Relaxed point defects in GaAl2C (P63/mmc)

Each is one defect in a periodic cell, named by the atoms that it adds and removes. Nearby atoms may have rearranged, and its site needn't be the most stable one. Unless it was free, the lattice is the bulk crystal's, which may come from another functional.

O in place of one C atom (Al48C23Ga24O), relaxed in r2SCAN:
96
Lattice="-9.1576 -5.2872 0 9.1576 -5.2872 0 0 0 13.2242" pbc="T T T"
C -4.571 -7.933 0.011
C -3.05 -5.286 0.008
C 0.002 -5.279 0.011
C 3.055 -5.286 0.008
C -4.583 -2.646 0.011
O -9.154 -5.285 0.33
Al -1.536 -9.685 1.059
Al -3.041 -7.058 1.05
Al 0.002 -7.051 1.055
Al 3.046 -7.058 1.051
Al -6.105 -7.047 1.055
Al -7.617 -4.398 1.061
Al -4.589 -4.408 1.051
Al -1.52 -4.392 1.05
Al 1.525 -4.392 1.05
Al 4.594 -4.408 1.05
Al -3.048 -1.76 1.055
Al 0.002 -1.774 1.059
Ga -3.051 -8.81 3.311
Ga 0.003 -8.822 3.316
Ga -7.639 -6.161 3.316
Ga -4.584 -6.152 3.312
Ga -1.533 -6.182 3.312
Ga 1.538 -6.181 3.312
Ga 4.591 -6.151 3.312
Ga -6.101 -3.522 3.311
Ga -3.032 -3.523 3.312
Ga 0.002 -3.524 3.311
Ga 3.037 -3.524 3.312
Ga -1.514 -0.874 3.315
Al -1.523 -9.692 5.588
Al 0.003 -7.052 5.583
Al -6.106 -7.046 5.583
Al -3.048 -7.048 5.579
Al 3.054 -7.048 5.579
Al -7.629 -4.405 5.588
Al -4.577 -4.406 5.579
Al -1.524 -4.402 5.579
Al 1.53 -4.402 5.579
Al 4.583 -4.406 5.579
Al -3.046 -1.759 5.583
Al 0.003 -1.76 5.588
C -4.577 -7.928 6.608
C -1.524 -7.931 6.625
C 1.53 -7.931 6.625
C -9.155 -5.285 6.624
C -6.103 -5.284 6.625
C -3.049 -5.285 6.62
C 0.003 -5.287 6.608
C 3.056 -5.285 6.62
C 6.109 -5.284 6.625
C -4.575 -2.641 6.608
C -1.522 -2.641 6.625
C 1.528 -2.642 6.625
Al -3.057 -8.806 7.66
Al 0.003 -8.812 7.664
Al -7.63 -6.166 7.664
Al -4.575 -6.167 7.656
Al -1.523 -6.165 7.656
Al 1.529 -6.165 7.656
Al 4.581 -6.167 7.656
Al -6.094 -3.519 7.659
Al -3.051 -3.524 7.656
Al 0.003 -3.532 7.66
Al 3.057 -3.524 7.656
Al -1.521 -0.878 7.665
Ga -1.478 -9.717 9.924
Ga -6.003 -7.105 9.876
Ga -3.069 -7.073 9.921
Ga 3.074 -7.073 9.921
Ga 0.003 -6.933 9.876
Ga -7.672 -4.43 9.924
Ga -4.588 -4.376 9.921
Ga -1.492 -4.41 9.921
Ga 1.498 -4.409 9.921
Ga 4.592 -4.375 9.921
Ga -3.152 -1.82 9.875
Ga 0.003 -1.709 9.924
Al 0.003 -8.561 11.996
Al -7.413 -6.291 11.996
Al -1.742 -1.006 11.994
Al -3.047 -8.813 12.172
Al -4.555 -6.179 12.176
Al 4.559 -6.179 12.175
Al -1.524 -6.143 12.176
Al 1.529 -6.142 12.176
Al -6.107 -3.526 12.173
Al -3.072 -3.537 12.175
Al 0.002 -3.52 12.172
Al 3.076 -3.536 12.176
C -1.499 -7.959 13.21
C 1.503 -7.959 13.21
C -6.141 -5.293 13.21
C 6.145 -5.294 13.209
C -1.512 -2.606 13.209
C 1.516 -2.606 13.21
